Relaxed point defects in Te2MoS4Al2Mg (R3m)

Each is one defect in a periodic cell, named by the atoms that it adds and removes. Nearby atoms may have rearranged, and its site needn't be the most stable one. Unless it was free, the lattice is the bulk crystal's, which may come from another functional.

Al in place of one Mg atom (Al33Mg15Mo16S64Te32, charge +1), relaxed in r2SCAN+rVV10:
160
Lattice="-14.5441 0 0 -7.2721 -12.5956 0 -7.2721 4.1985 19.4599" pbc="T T T"
Te -18.178 -12.594 -0.001
Te -10.91 -12.593 0
Te -7.272 -12.594 -0.001
Te -16.363 -9.445 0
Te -12.726 -9.445 0.002
Te -9.092 -9.443 0.001
Te -5.453 -9.445 0.001
Te -14.544 -6.297 0
Te -10.908 -6.297 -0.002
Te -7.274 -6.296 0
Te -12.726 -3.149 0
Te -9.09 -3.147 0.001
Te -5.455 -3.147 0.001
Te -1.818 -3.147 0.001
Mo -18.178 -10.495 1.762
Mo -14.545 -10.495 1.762
Mo -10.908 -10.494 1.763
Mo -7.273 -10.493 1.761
Mo -16.362 -7.346 1.763
Mo -12.726 -7.345 1.763
Mo -9.091 -7.345 1.762
Mo -5.453 -7.344 1.762
Mo -14.543 -4.198 1.763
Mo -10.908 -4.198 1.762
Mo -7.272 -4.197 1.763
Mo -3.636 -4.198 1.761
Mo -12.725 -1.048 1.761
Mo -9.089 -1.046 1.762
Mo -5.455 -1.047 1.762
Mo -1.819 -1.047 1.762
Te -19.997 -9.446 3.524
Te -16.363 -9.446 3.527
Te -12.726 -9.446 3.526
Te -9.091 -9.444 3.527
Te -18.18 -6.295 3.526
Te -14.545 -6.296 3.528
Te -10.907 -6.296 3.527
Te -7.273 -6.297 3.526
Te -16.363 -3.149 3.524
Te -12.726 -3.147 3.526
Te -9.092 -3.147 3.526
Te -5.453 -3.146 3.527
Te -14.545 0.002 3.523
Te -10.908 0.002 3.526
Te -7.273 0.001 3.527
Te -3.638 0.002 3.527
S -21.815 -10.499 6.943
S -10.905 -10.497 6.95
S -16.358 -1.048 6.943
S -12.726 -1.048 6.943
S -18.179 -10.495 6.951
S -14.541 -10.496 6.955
S -20.009 -7.337 6.987
S -16.361 -7.347 6.955
S -12.724 -7.346 6.955
S -9.074 -7.337 6.987
S -18.194 -4.191 6.987
S -14.542 -4.198 6.951
S -10.891 -4.192 6.987
S -7.27 -4.199 6.981
S -9.087 -1.066 6.987
S -5.455 -1.066 6.988
Al -23.629 -9.455 7.92
Al -20.001 -9.455 7.919
Al -16.362 -9.448 7.926
Al -12.722 -9.448 7.925
Al -18.171 -6.301 7.935
Al -14.543 -6.296 7.926
Al -10.914 -6.302 7.934
Al -16.355 -3.141 7.92
Al -12.73 -3.141 7.92
Al -18.169 0.001 7.92
Al -14.543 0 7.918
Al -10.916 0.002 7.919
Al -7.271 0.009 7.934
Al -21.814 -6.284 7.96
Al -20.01 -3.156 7.96
Al -9.076 -3.156 7.959
S -23.627 -9.445 10.075
S -20.009 -9.444 10.075
S -16.368 -9.449 10.081
S -12.724 -9.45 10.08
S -18.186 -6.297 10.089
S -14.546 -6.294 10.081
S -10.904 -6.296 10.089
S -21.817 -6.212 10.148
S -20.075 -3.194 10.147
S -9.016 -3.194 10.147
S -16.371 -3.144 10.075
S -12.72 -3.144 10.074
S -18.181 -0.012 10.075
S -14.546 -0.002 10.073
S -10.912 -0.011 10.074
S -7.274 -0.006 10.089
Mg -23.649 -7.373 11.47
Mg -19.984 -7.373 11.47
Mg -16.356 -7.352 11.471
Mg -12.735 -7.352 11.47
Al -21.818 -4.2 11.471
Mg -18.154 -4.2 11.47
Mg -14.545 -4.2 11.471
Mg -10.937 -4.2 11.469
Mg -19.988 -1.027 11.47
Mg -16.357 -1.047 11.471
Mg -12.735 -1.046 11.471
Mg -9.106 -1.027 11.47
Mg -18.182 2.098 11.471
Mg -14.546 2.089 11.471
Mg -10.909 2.098 11.471
Mg -7.274 2.107 11.47
S -23.561 -5.206 12.795
S -20.075 -5.206 12.795
S -21.819 -2.187 12.795
S -25.455 -8.387 12.867
S -21.817 -8.393 12.85
S -18.18 -8.388 12.868
S -14.545 -8.398 12.871
S -16.372 -5.255 12.868
S -12.719 -5.255 12.868
S -18.187 -2.103 12.85
S -14.546 -2.104 12.861
S -10.905 -2.103 12.85
S -20.01 1.045 12.867
S -9.082 1.045 12.868
S -16.368 1.051 12.861
S -12.724 1.051 12.861
Al -25.467 -8.4 15.022
Al -21.82 -8.407 15.003
Al -18.175 -8.401 15.023
Al -14.549 -8.399 15.025
Al -16.361 -5.258 15.022
Al -12.735 -5.258 15.022
Al -23.625 -5.244 14.982
Al -20.015 -5.243 14.983
Al -21.821 -2.115 14.982
Al -18.178 -2.097 15.004
Al -14.548 -2.103 15.015
Al -10.92 -2.097 15.003
Al -16.369 1.048 15.016
Al -12.73 1.049 15.015
Al -20.007 1.057 15.022
Al -9.09 1.056 15.023
S -16.365 -7.351 16
S -12.734 -7.351 16
S -23.636 -7.334 15.953
S -20.005 -7.333 15.954
S -21.821 -4.2 15.961
S -18.201 -4.207 15.954
S -14.548 -4.201 15.992
S -10.896 -4.207 15.954
S -20.017 -1.062 15.954
S -16.368 -1.053 15.986
S -12.73 -1.052 15.985
S -9.082 -1.063 15.954
S -18.186 2.098 15.992
S -14.55 2.098 15.986
S -10.912 2.096 15.992
S -7.277 2.1 16.001
Te -10.908 -2.098 19.458
Te -14.545 4.198 19.458

Mg in place of one Al atom (Al31Mg17Mo16S64Te32, charge -1), relaxed in r2SCAN+rVV10:
160
Lattice="-14.5441 0 0 -7.2721 -12.5956 0 -7.2721 4.1985 19.4599" pbc="T T T"
Te -7.273 -12.594 -0.001
Te -16.365 -9.445 0.003
Te -12.725 -9.445 0.003
Te -9.091 -9.442 0.006
Te -5.454 -9.443 0.006
Te -14.545 -6.295 0.002
Te -10.907 -6.295 0.006
Te -7.273 -6.293 0.008
Te -3.64 -6.295 0.005
Te -12.724 -3.149 0.004
Te -9.087 -3.149 0.009
Te -5.459 -3.148 0.009
Te -1.82 -3.147 0.005
Te -10.905 0 0.004
Te -7.273 -0.002 0.006
Te -3.641 0 0.005
Mo -18.18 -10.495 1.768
Mo -14.544 -10.495 1.766
Mo -10.907 -10.494 1.768
Mo -7.273 -10.493 1.765
Mo -16.364 -7.344 1.766
Mo -12.726 -7.344 1.767
Mo -9.09 -7.344 1.77
Mo -5.455 -7.344 1.771
Mo -14.544 -4.196 1.767
Mo -10.907 -4.196 1.771
Mo -7.272 -4.197 1.775
Mo -3.637 -4.196 1.77
Mo -12.725 -1.048 1.764
Mo -9.09 -1.048 1.771
Mo -5.455 -1.048 1.771
Mo -1.819 -1.047 1.765
Te -20.002 -9.446 3.531
Te -16.362 -9.444 3.53
Te -12.727 -9.444 3.529
Te -9.088 -9.445 3.532
Te -18.18 -6.297 3.534
Te -14.546 -6.297 3.53
Te -10.909 -6.297 3.534
Te -7.274 -6.299 3.537
Te -16.363 -3.144 3.531
Te -12.726 -3.144 3.532
Te -9.093 -3.146 3.537
Te -5.453 -3.145 3.537
Te -14.544 0.002 3.527
Te -10.911 -0.001 3.532
Te -7.272 0.003 3.534
Te -3.636 -0.001 3.532
S -18.181 -10.5 6.948
S -10.899 -10.5 6.949
S -14.539 -4.193 6.947
S -21.812 -10.496 6.962
S -14.54 -10.504 6.952
S -19.993 -7.347 6.972
S -16.364 -7.344 6.952
S -12.715 -7.344 6.952
S -9.088 -7.347 6.973
S -18.176 -4.2 6.972
S -10.904 -4.2 6.972
S -7.267 -4.199 6.973
S -16.359 -1.051 6.962
S -12.721 -1.051 6.962
S -9.085 -1.049 6.972
S -5.451 -1.049 6.973
Al -23.633 -9.451 7.942
Al -19.991 -9.451 7.941
Al -16.36 -9.448 7.925
Al -12.721 -9.448 7.925
Al -14.54 -6.296 7.924
Al -16.353 -3.151 7.941
Al -12.726 -3.151 7.942
Al -9.087 -3.149 7.95
Al -18.175 0.004 7.942
Al -14.54 -0.001 7.935
Al -10.906 0.003 7.942
Al -21.813 -6.3 7.95
Al -18.173 -6.301 7.955
Al -10.908 -6.3 7.956
Al -19.993 -3.149 7.95
Al -7.269 0.004 7.956
S -23.636 -9.451 10.091
S -19.994 -9.451 10.09
S -16.373 -9.456 10.066
S -12.713 -9.456 10.066
S -21.815 -6.302 10.099
S -18.162 -6.309 10.104
S -14.543 -6.286 10.066
S -10.924 -6.309 10.105
S -19.995 -3.15 10.099
S -16.357 -3.152 10.09
S -12.727 -3.152 10.09
S -9.089 -3.151 10.099
S -18.179 0.001 10.091
S -14.543 -0.002 10.085
S -10.907 0.001 10.091
S -7.271 0.017 10.105
Mg -23.644 -7.352 11.494
Mg -19.985 -7.352 11.494
Mg -16.32 -7.373 11.515
Mg -12.767 -7.374 11.516
Mg -21.814 -4.201 11.495
Mg -18.171 -4.209 11.495
Mg -14.542 -4.215 11.5
Mg -10.914 -4.209 11.494
Mg -16.361 -1.052 11.482
Mg -12.725 -1.052 11.482
Mg -20.001 -1.041 11.494
Mg -9.085 -1.041 11.494
Mg -18.191 2.104 11.5
Mg -14.543 2.097 11.481
Mg -10.895 2.104 11.5
Mg -7.271 2.146 11.516
S -14.543 -8.398 12.831
S -25.445 -8.398 12.889
S -21.814 -8.401 12.86
S -18.184 -8.398 12.889
S -23.631 -5.249 12.881
S -19.998 -5.249 12.881
S -16.364 -5.246 12.889
S -12.72 -5.246 12.889
S -21.815 -2.103 12.881
S -18.177 -2.1 12.86
S -14.543 -2.1 12.866
S -10.908 -2.1 12.86
S -19.996 1.042 12.889
S -16.36 1.047 12.867
S -12.727 1.047 12.866
S -9.091 1.042 12.889
Al -25.465 -8.368 15.05
Al -21.818 -8.399 15.012
Al -18.168 -8.369 15.05
Al -23.636 -5.251 15.036
Al -19.999 -5.251 15.037
Al -16.384 -5.277 15.05
Al -12.706 -5.279 15.05
Al -21.818 -2.101 15.037
Al -18.183 -2.104 15.013
Al -14.546 -2.117 15.021
Al -10.909 -2.101 15.013
Al -20.033 1.041 15.05
Al -9.059 1.041 15.05
Al -16.376 1.054 15.021
Al -12.717 1.054 15.021
Mg -14.546 -8.401 15.137
S -23.608 -7.352 15.998
S -20.027 -7.353 15.996
S -21.818 -4.201 16.004
S -18.194 -4.178 15.999
S -14.545 -4.207 15.995
S -10.898 -4.176 15.996
S -19.984 -1.076 15.997
S -16.362 -1.052 15.987
S -12.731 -1.051 15.986
S -9.108 -1.075 15.998
S -18.186 2.099 15.994
S -14.547 2.094 15.988
S -10.907 2.098 15.994
S -16.496 -7.274 16.11
S -12.596 -7.276 16.109
S -7.274 1.942 16.11
